Relaxed structures from a DFT study of Si (Fd-3m); in tension along [110]

They can include metastable forms, forms that only their symmetry keeps from distorting, and reference structures, such as a clean host or a free molecule. Many lattices were held, and may come from another functional.

The crystal (Si), relaxed in r2SCAN with its tensile strain held at 1% and its other strains free:
{"group": "Imma", "cell": {"a": 3.845, "b": 3.885, "c": 5.421}, "sites": [["Si", "4e", 0, 0.25, 0.8757]]}

The crystal (Si), relaxed in r2SCAN with its tensile strain held at 2.5% and its other strains free:
{"group": "Imma", "cell": {"a": 3.841, "b": 3.943, "c": 5.392}, "sites": [["Si", "4e", 0, 0.25, 0.8766]]}

The crystal (Si), relaxed in r2SCAN with its tensile strain held at 5% and its other strains free:
{"group": "Imma", "cell": {"a": 3.837, "b": 4.039, "c": 5.343}, "sites": [["Si", "4e", 0, 0.25, 0.8781]]}

The crystal (Si), relaxed in r2SCAN with its tensile strain held at 7.5% and its other strains free:
{"group": "Imma", "cell": {"a": 3.832, "b": 4.135, "c": 5.294}, "sites": [["Si", "4e", 0, 0.25, 0.8796]]}

The crystal (Si), relaxed in r2SCAN with its tensile strain held at 10% and its other strains free:
{"group": "Imma", "cell": {"a": 3.83, "b": 4.231, "c": 5.238}, "sites": [["Si", "4e", 0, 0.25, 0.881]]}

The crystal (Si), relaxed in r2SCAN with its tensile strain held at 12.5% and its other strains free:
{"group": "Imma", "cell": {"a": 3.827, "b": 4.327, "c": 5.174}, "sites": [["Si", "4e", 0, 0.25, 0.8827]]}

The crystal (Si), relaxed in r2SCAN with its tensile strain held at 15% and its other strains free:
{"group": "Imma", "cell": {"a": 3.823, "b": 4.424, "c": 5.1}, "sites": [["Si", "4e", 0, 0.25, 0.8846]]}

The crystal (Si), relaxed in r2SCAN with its tensile strain held at 17.5% and its other strains free:
{"group": "Imma", "cell": {"a": 3.823, "b": 4.52, "c": 5.024}, "sites": [["Si", "4e", 0, 0.25, 0.8864]]}

The crystal (Si), relaxed in r2SCAN with its tensile strain held at 20% and its other strains free:
{"group": "Imma", "cell": {"a": 3.823, "b": 4.616, "c": 4.931}, "sites": [["Si", "4e", 0, 0.25, 0.8882]]}

The crystal (Si), relaxed in r2SCAN with its tensile strain held at 22.5% and its other strains free:
{"group": "Imma", "cell": {"a": 3.827, "b": 4.712, "c": 4.821}, "sites": [["Si", "4e", 0, 0.25, 0.8904]]}

The crystal (Si), relaxed in r2SCAN with its tensile strain held at 32.5% and its other strains free:
{"group": "Imma", "cell": {"a": 3.789, "b": 5.097, "c": 4.197}, "sites": [["Si", "4e", 0, 0.25, 0.9139]]}

The crystal (Si), relaxed in r2SCAN with its tensile strain held at 27.5% and its other strains free:
{"group": "Imma", "cell": {"a": 3.818, "b": 4.904, "c": 4.574}, "sites": [["Si", "4e", 0, 0.25, 0.8979]]}

The crystal (Si), relaxed in r2SCAN with its tensile strain held at 25% and its other strains free:
{"group": "Imma", "cell": {"a": 3.821, "b": 4.808, "c": 4.708}, "sites": [["Si", "4e", 0, 0.25, 0.8938]]}

The crystal (Si), relaxed in r2SCAN with its tensile strain held at 31.25% and its other strains free:
{"group": "Imma", "cell": {"a": 3.811, "b": 5.049, "c": 4.407}, "sites": [["Si", "4e", 0, 0.25, 0.9038]]}

The crystal (Si), relaxed in r2SCAN with its tensile strain held at 30% and its other strains free:
{"group": "Imma", "cell": {"a": 3.812, "b": 5.001, "c": 4.457}, "sites": [["Si", "4e", 0, 0.25, 0.902]]}

The crystal (Si), relaxed in PBEsol with its tensile strain held at 1% and its other strains free:
{"group": "Imma", "cell": {"a": 3.841, "b": 3.882, "c": 5.416}, "sites": [["Si", "4e", 0, 0.25, 0.8757]]}

The crystal (Si), relaxed in PBEsol with its tensile strain held at 2.5% and its other strains free:
{"group": "Imma", "cell": {"a": 3.838, "b": 3.94, "c": 5.385}, "sites": [["Si", "4e", 0, 0.25, 0.8768]]}

The crystal (Si), relaxed in PBEsol with its tensile strain held at 5% and its other strains free:
{"group": "Imma", "cell": {"a": 3.833, "b": 4.036, "c": 5.33}, "sites": [["Si", "4e", 0, 0.25, 0.8785]]}

The crystal (Si), relaxed in PBEsol with its tensile strain held at 7.5% and its other strains free:
{"group": "Imma", "cell": {"a": 3.826, "b": 4.132, "c": 5.268}, "sites": [["Si", "4e", 0, 0.25, 0.8803]]}

The crystal (Si), relaxed in PBEsol with its tensile strain held at 10% and its other strains free:
{"group": "Imma", "cell": {"a": 3.819, "b": 4.228, "c": 5.195}, "sites": [["Si", "4e", 0, 0.25, 0.8825]]}

The crystal (Si), relaxed in PBEsol with its tensile strain held at 12.5% and its other strains free:
{"group": "Imma", "cell": {"a": 3.812, "b": 4.324, "c": 5.108}, "sites": [["Si", "4e", 0, 0.25, 0.8851]]}

The crystal (Si), relaxed in PBEsol with its tensile strain held at 15% and its other strains free:
{"group": "Imma", "cell": {"a": 3.808, "b": 4.42, "c": 5.013}, "sites": [["Si", "4e", 0, 0.25, 0.8879]]}

The crystal (Si), relaxed in PBEsol with its tensile strain held at 20% and its other strains free:
{"group": "Imma", "cell": {"a": 3.803, "b": 4.612, "c": 4.724}, "sites": [["Si", "4e", 0, 0.25, 0.8954]]}

The crystal (Si), relaxed in PBEsol with its tensile strain held at 22.5% and its other strains free:
{"group": "Imma", "cell": {"a": 3.788, "b": 4.709, "c": 4.527}, "sites": [["Si", "4e", 0, 0.25, 0.9028]]}

The crystal (Si), relaxed in PBEsol with its tensile strain held at 18.35% and its other strains free:
{"group": "Imma", "cell": {"a": 3.807, "b": 4.549, "c": 4.837}, "sites": [["Si", "4e", 0, 0.25, 0.8922]]}

The crystal (Si), relaxed in PBEsol with its tensile strain held at 17.5% and its other strains free:
{"group": "Imma", "cell": {"a": 3.809, "b": 4.516, "c": 4.89}, "sites": [["Si", "4e", 0, 0.25, 0.8906]]}

The crystal (Si), relaxed in RPBE with its tensile strain held at 1% and its other strains free:
{"group": "Imma", "cell": {"a": 3.885, "b": 3.926, "c": 5.479}, "sites": [["Si", "4e", 0, 0.25, 0.8756]]}

The crystal (Si), relaxed in RPBE with its tensile strain held at 2.5% and its other strains free:
{"group": "Imma", "cell": {"a": 3.882, "b": 3.985, "c": 5.452}, "sites": [["Si", "4e", 0, 0.25, 0.8766]]}

The crystal (Si), relaxed in RPBE with its tensile strain held at 5% and its other strains free:
{"group": "Imma", "cell": {"a": 3.879, "b": 4.082, "c": 5.403}, "sites": [["Si", "4e", 0, 0.25, 0.878]]}

The crystal (Si), relaxed in RPBE with its tensile strain held at 7.5% and its other strains free:
{"group": "Imma", "cell": {"a": 3.875, "b": 4.179, "c": 5.355}, "sites": [["Si", "4e", 0, 0.25, 0.8794]]}

The crystal (Si), relaxed in RPBE with its tensile strain held at 10% and its other strains free:
{"group": "Imma", "cell": {"a": 3.872, "b": 4.276, "c": 5.301}, "sites": [["Si", "4e", 0, 0.25, 0.8808]]}

The crystal (Si), relaxed in RPBE with its tensile strain held at 12.5% and its other strains free:
{"group": "Imma", "cell": {"a": 3.869, "b": 4.373, "c": 5.24}, "sites": [["Si", "4e", 0, 0.25, 0.8824]]}

The crystal (Si), relaxed in RPBE with its tensile strain held at 15% and its other strains free:
{"group": "Imma", "cell": {"a": 3.866, "b": 4.471, "c": 5.167}, "sites": [["Si", "4e", 0, 0.25, 0.8842]]}

The crystal (Si), relaxed in RPBE with its tensile strain held at 17.5% and its other strains free:
{"group": "Imma", "cell": {"a": 3.866, "b": 4.568, "c": 5.089}, "sites": [["Si", "4e", 0, 0.25, 0.8861]]}

The crystal (Si), relaxed in RPBE with its tensile strain held at 20% and its other strains free:
{"group": "Imma", "cell": {"a": 3.866, "b": 4.665, "c": 4.991}, "sites": [["Si", "4e", 0, 0.25, 0.888]]}

The crystal (Si), relaxed in RPBE with its tensile strain held at 27.5% and its other strains free:
{"group": "Imma", "cell": {"a": 3.849, "b": 4.956, "c": 4.563}, "sites": [["Si", "4e", 0, 0.25, 0.9005]]}

The crystal (Si), relaxed in RPBE with its tensile strain held at 25% and its other strains free:
{"group": "Imma", "cell": {"a": 3.858, "b": 4.859, "c": 4.707}, "sites": [["Si", "4e", 0, 0.25, 0.8956]]}

The crystal (Si), relaxed in RPBE with its tensile strain held at 22.5% and its other strains free:
{"group": "Imma", "cell": {"a": 3.864, "b": 4.762, "c": 4.843}, "sites": [["Si", "4e", 0, 0.25, 0.8917]]}
